Relaxed structures from a DFT study of B substituting for Si at the (110) twin boundary in MnP-type NiSi

They can include metastable forms and reference structures, such as a clean host or a free molecule. Learned potentials proposed many of the starting structures, and made any amorphous part.

A bicrystal and its third vector (BNi72Si71), relaxed in r2SCAN:
144
Lattice="5.5689 6.1081 0.0046 -5.5689 6.1081 0.009 -0.0098 0.0279 24.9633" pbc="T T T"
Ni -0.308 5.508 0.004
Ni -0.309 11.615 0.017
Si -0.96 3.287 0.406
Si -0.961 9.395 0.418
Si -1.759 6.986 0.984
Si 3.809 6.986 0.973
Ni 0.387 1.594 1.338
Ni -2.456 4.809 1.3
Ni 3.112 4.809 1.302
Ni 0.388 7.703 1.337
Si -4.614 5.448 1.925
Si 0.954 5.447 1.931
Si 1.891 3.06 2.238
Si 1.89 9.168 2.238
Ni -0.345 3.741 2.725
Ni -0.346 9.849 2.735
Ni -3.11 6.88 2.873
Ni 2.457 6.88 2.863
Si -0.906 1.515 3.266
Si -0.902 7.624 3.284
Si -1.848 5.147 3.628
Si 3.72 5.148 3.631
Ni -2.44 2.922 4.19
Ni -5.221 5.908 4.154
Ni 0.346 5.904 4.162
Ni -2.437 9.032 4.203
Si 0.945 3.645 4.642
Si 0.943 9.753 4.641
Si -3.703 7.325 5.102
Si 1.853 7.327 5.092
Ni -0.338 1.948 5.522
Ni -0.337 8.053 5.549
Ni -3.122 5.07 5.565
Ni 2.448 5.069 5.574
Si -0.93 5.788 6.065
Si 4.641 5.791 6.062
Si -1.861 3.349 6.45
Si -1.853 9.456 6.461
Ni 0.336 4.064 6.936
Ni 0.343 10.18 6.93
Ni -2.438 7.188 7.027
Ni 3.121 7.188 6.996
Si 0.934 1.811 7.439
Si 0.91 7.938 7.482
Si -3.729 5.487 7.862
Si 1.833 5.488 7.855
Ni -0.353 6.23 8.34
Ni 5.231 6.21 8.322
Ni 2.454 3.226 8.35
Ni 2.436 9.336 8.365
Si -0.93 3.993 8.877
Si -0.903 10.067 8.887
Si 3.701 7.624 9.24
Si -1.845 7.659 9.336
Ni 0.333 2.256 9.661
Ni 3.149 5.39 9.749
Ni -2.435 5.417 9.762
Ni 0.295 8.321 9.814
Si 0.924 6.055 10.24
Si -4.666 6.087 10.284
Si 1.85 3.696 10.554
Si 1.839 9.824 10.564
Ni -0.318 4.345 11.184
Ni 2.409 7.539 11.162
Ni -3.114 7.58 11.204
Ni -0.348 10.357 11.186
Si -1.047 2.18 11.538
B -1.081 8.279 11.498
Si 3.78 5.827 12.041
Si -1.811 5.917 12.049
Ni 3.148 3.593 12.435
Ni 0.263 6.767 12.391
Ni 0.312 0.629 12.492
Ni -2.496 3.672 12.468
Si 0.801 8.931 12.747
Si 0.98 2.847 12.873
Si -3.82 5.239 13.423
Si 1.757 5.267 13.368
Ni -0.389 4.54 13.777
Ni -3.125 7.426 13.8
Ni 2.405 7.466 13.751
Ni -0.41 10.657 13.796
Si -0.952 6.808 14.361
Si 4.576 6.809 14.376
Si -1.91 3.082 14.685
Si -1.899 9.187 14.706
Ni 0.324 2.395 15.179
Ni 0.325 8.517 15.162
Ni -2.465 5.376 15.298
Ni 3.087 5.374 15.298
Si 0.894 4.629 15.701
Si 0.887 10.736 15.718
Si -3.74 7.098 16.096
Si 1.829 7.11 16.069
Ni 2.421 3.22 16.638
Ni -0.359 6.347 16.6
Ni 5.204 6.349 16.606
Ni 2.421 9.33 16.638
Si -0.962 2.495 17.089
Si -0.955 8.6 17.098
Si -1.869 4.928 17.52
Si 3.695 4.925 17.524
Ni 0.325 4.192 17.967
Ni -2.462 7.181 18.028
Ni 3.102 7.18 18.017
Ni 0.323 10.301 17.975
Si -4.659 6.462 18.52
Si 0.906 6.463 18.501
Si 1.841 2.791 18.9
Si 1.841 8.9 18.901
Ni -0.355 2.072 19.386
Ni -3.141 5.061 19.435
Ni 2.425 5.062 19.436
Ni -0.354 8.181 19.4
Si -0.944 4.329 19.873
Si -0.948 10.438 19.89
Si -1.859 6.761 20.328
Si 3.708 6.76 20.318
Ni -2.456 2.908 20.803
Ni -5.243 6.036 20.768
Ni 0.326 6.037 20.769
Ni -2.458 9.017 20.817
Si 0.916 2.151 21.334
Si 0.917 8.26 21.333
Si -3.708 4.627 21.691
Si 1.859 4.628 21.694
Ni -0.346 3.883 22.099
Ni -0.346 9.991 22.113
Ni -3.149 6.852 22.244
Ni 2.42 6.853 22.235
Si -0.913 6.171 22.736
Si 4.655 6.171 22.728
Si -1.849 2.45 23.032
Si -1.849 8.557 23.046
Ni -2.415 4.707 23.625
Ni 3.153 4.706 23.628
Ni 0.309 1.811 23.663
Ni 0.309 7.92 23.662
Si 1.006 3.989 23.992
Si 1.007 10.097 23.993
Si -3.765 6.398 24.563
Si 1.804 6.398 24.554
Ni -3.113 8.617 24.967
Ni 2.456 8.617 24.957
